Relaxed structures from a DFT study of the etch step (*Si)2(*SiH)CH + HCl(g) → (*Si)2CH2 + *SiHCl (HCl breaking the C-Si dimer bond; C in place of the reacting Si atom) on Si(100)-(2×1), with one H on each dimer atom

They can include metastable forms, forms that only their symmetry keeps from distorting, and reference structures, such as a clean host or a free molecule. Many lattices were held, and may come from another functional. Learned potentials proposed many of the starting structures, and made any amorphous part.

A slab (1 C, 1 Cl, 25 H and 55 Si atoms), relaxed in r2SCAN+rVV10 with the first 32 atoms held:
82
Lattice="10.8715 0 0 0 10.8715 0 0 0 25" pbc="T T F"
H 0.806 0.806 6.005
H 6.239 0.804 6
H 1.912 1.912 6.005
H 7.35 1.914 6
H 3.524 3.524 6.005
H 8.957 3.522 6
H 4.63 4.63 6.005
H 10.068 4.632 6
H 0.804 6.239 6
H 6.242 6.242 6.005
H 7.348 7.348 6.005
H 1.914 7.35 6
H 3.522 8.957 6
H 8.959 8.959 6.005
H 4.632 10.068 6
H 10.066 10.066 6.005
Si 0 0 6.928
Si 5.436 0 6.928
Si 2.718 2.718 6.928
Si 8.154 2.718 6.928
Si 0 5.436 6.928
Si 5.436 5.436 6.928
Si 2.718 8.154 6.928
Si 8.154 8.154 6.928
Si 4.077 1.359 8.287
Si 9.513 1.359 8.287
Si 1.359 4.077 8.287
Si 6.795 4.077 8.287
Si 4.077 6.795 8.287
Si 9.513 6.795 8.287
Si 1.359 9.513 8.287
Si 6.795 9.513 8.287
Si 8.134 0.02 9.644
Si 5.474 2.68 9.625
Si 10.834 2.748 9.643
Si 2.689 5.464 9.636
Si 0.013 8.141 9.641
Si 5.407 8.19 9.643
Si 8.192 5.409 9.652
Si 2.745 10.833 9.651
Si 1.333 1.343 10.89
Si 4.091 4.066 10.866
Si 6.811 6.82 10.892
Si 9.508 9.517 10.934
Si 6.802 1.355 11.083
Si 9.528 4.082 11.125
Si 1.346 6.808 11.07
Si 4.072 9.496 11.124
Si 2.714 2.704 12.148
Si 10.869 0.007 12.246
Si 5.449 5.443 12.155
Si 8.149 8.155 12.248
Si 5.44 0.017 12.498
Si 8.136 2.718 12.504
Si 0.053 5.448 12.521
Si 2.706 8.1 12.521
Si 9.623 1.328 13.746
Si 3.972 1.478 13.692
Si 1.667 4.098 13.696
Si 6.671 4.183 13.701
Si 4.054 6.489 13.705
Si 9.435 6.87 13.743
Si 6.828 9.403 13.741
Si 1.28 9.588 13.737
C 3.249 4.902 14.534
Si 4.638 3.508 14.731
Si 2.217 0.53 14.929
Si 0.603 2.315 14.922
Si 7.616 5.942 14.939
Si 5.836 7.563 14.927
Si 8.649 10.376 14.949
Si 10.351 8.674 14.955
H 2.978 5.174 15.565
H 4.812 3.308 16.211
H 2.624 0.173 16.32
H 0.22 2.669 16.321
H 7.973 5.537 16.331
H 5.491 7.978 16.316
H 8.279 10.745 16.347
H 10.728 8.304 16.351
H 4.624 4.558 17.45
Cl 4.332 5.586 18.171

A slab (1 C, 1 Cl, 25 H and 55 Si atoms), relaxed in r2SCAN+rVV10 with the first 32 atoms held:
82
Lattice="10.8715 0 0 0 10.8715 0 0 0 25" pbc="T T F"
H 0.806 0.806 6.005
H 6.239 0.804 6
H 1.912 1.912 6.005
H 7.35 1.914 6
H 3.524 3.524 6.005
H 8.957 3.522 6
H 4.63 4.63 6.005
H 10.068 4.632 6
H 0.804 6.239 6
H 6.242 6.242 6.005
H 7.348 7.348 6.005
H 1.914 7.35 6
H 3.522 8.957 6
H 8.959 8.959 6.005
H 4.632 10.068 6
H 10.066 10.066 6.005
Si 0 0 6.928
Si 5.436 0 6.928
Si 2.718 2.718 6.928
Si 8.154 2.718 6.928
Si 0 5.436 6.928
Si 5.436 5.436 6.928
Si 2.718 8.154 6.928
Si 8.154 8.154 6.928
Si 4.077 1.359 8.287
Si 9.513 1.359 8.287
Si 1.359 4.077 8.287
Si 6.795 4.077 8.287
Si 4.077 6.795 8.287
Si 9.513 6.795 8.287
Si 1.359 9.513 8.287
Si 6.795 9.513 8.287
Si 8.134 0.02 9.644
Si 5.474 2.68 9.625
Si 10.835 2.747 9.643
Si 2.691 5.463 9.635
Si 0.014 8.141 9.64
Si 5.405 8.191 9.643
Si 8.192 5.409 9.651
Si 2.744 10.833 9.652
Si 1.336 1.344 10.893
Si 4.09 4.065 10.866
Si 6.808 6.818 10.89
Si 9.509 9.518 10.933
Si 6.8 1.352 11.083
Si 9.528 4.082 11.122
Si 1.351 6.81 11.068
Si 4.07 9.497 11.124
Si -0.001 0.006 12.249
Si 2.717 2.703 12.153
Si 5.447 5.441 12.155
Si 8.146 8.155 12.241
Si 5.432 0.019 12.501
Si 8.133 2.72 12.499
Si 0.061 5.445 12.513
Si 2.71 8.098 12.524
Si 9.623 1.335 13.741
Si 3.978 1.488 13.703
Si 1.673 4.102 13.697
Si 6.666 4.175 13.698
Si 4.055 6.487 13.708
Si 9.435 6.861 13.725
Si 6.822 9.401 13.737
Si 1.291 9.592 13.743
C 3.253 4.901 14.533
Si 4.643 3.513 14.763
Si 2.219 0.538 14.934
Si 0.602 2.32 14.919
Si 7.627 5.93 14.922
Si 5.85 7.549 14.921
Si 10.325 8.689 14.915
Si 8.633 10.39 14.937
H 2.978 5.183 15.56
H 4.816 3.341 16.235
H 2.614 0.182 16.328
H 0.214 2.671 16.319
H 7.988 5.534 16.316
H 5.532 7.937 16.326
H 10.645 8.326 16.342
H 8.28 10.739 16.345
H 1.373 7.945 16.794
Cl 2.607 7.623 17.007

A slab (1 C, 1 Cl, 25 H and 55 Si atoms), relaxed in r2SCAN+rVV10 with the first 32 atoms held:
82
Lattice="10.8715 0 0 0 10.8715 0 0 0 25" pbc="T T F"
H 0.806 0.806 6.006
H 6.239 0.804 6
H 1.912 1.912 6.006
H 7.35 1.914 6
H 3.524 3.524 6.006
H 8.957 3.522 6
H 4.63 4.63 6.006
H 10.068 4.632 6
H 0.804 6.239 6
H 6.242 6.242 6.006
H 7.348 7.348 6.006
H 1.914 7.35 6
H 3.522 8.957 6
H 8.959 8.959 6.006
H 4.632 10.068 6
H 10.066 10.066 6.006
Si 0 0 6.928
Si 5.436 0 6.928
Si 2.718 2.718 6.928
Si 8.154 2.718 6.928
Si 0 5.436 6.928
Si 5.436 5.436 6.928
Si 2.718 8.154 6.928
Si 8.154 8.154 6.928
Si 4.077 1.359 8.287
Si 9.513 1.359 8.287
Si 1.359 4.077 8.287
Si 6.795 4.077 8.287
Si 4.077 6.795 8.287
Si 9.513 6.795 8.287
Si 1.359 9.513 8.287
Si 6.795 9.513 8.287
Si 8.134 0.02 9.64
Si 5.476 2.678 9.629
Si 10.868 2.736 9.645
Si 2.688 5.466 9.641
Si 0.009 8.144 9.635
Si 5.419 8.158 9.644
Si 8.161 5.419 9.653
Si 2.735 10.863 9.653
Si 4.09 4.063 10.874
Si 9.504 9.519 10.931
Si 1.383 1.389 10.967
Si 6.763 6.769 10.966
Si 6.806 1.349 11.083
Si 9.528 4.079 11.053
Si 1.337 6.818 11.064
Si 4.076 9.498 11.055
Si 0.001 0.018 12.243
Si 8.135 8.151 12.243
Si 2.776 2.778 12.276
Si 5.376 5.376 12.275
Si 8.195 2.717 12.45
Si 10.86 5.447 12.459
Si 2.706 8.165 12.46
Si 5.437 10.832 12.451
Si 9.631 1.326 13.743
Si 4.028 1.391 13.709
Si 6.76 4.123 13.706
Si 1.563 4.193 13.711
Si 3.962 6.591 13.71
Si 9.419 6.867 13.725
Si 6.827 9.393 13.745
Si 1.283 9.605 13.727
C 2.724 5.43 14.642
Si 2.212 0.539 14.945
Si 0.591 2.336 14.924
Si 7.613 5.939 14.943
Si 5.817 7.561 14.925
Si 10.358 8.666 14.93
Si 8.656 10.369 14.939
Si 5.592 2.56 15.009
H 2.07 6.084 15.238
H 3.303 4.851 15.371
H 6.588 1.565 15.499
H 2.587 0.169 16.34
H 0.196 2.652 16.33
H 7.982 5.561 16.339
H 5.498 7.952 16.33
H 10.736 8.291 16.325
H 8.304 10.721 16.345
Cl 4.792 3.365 16.758
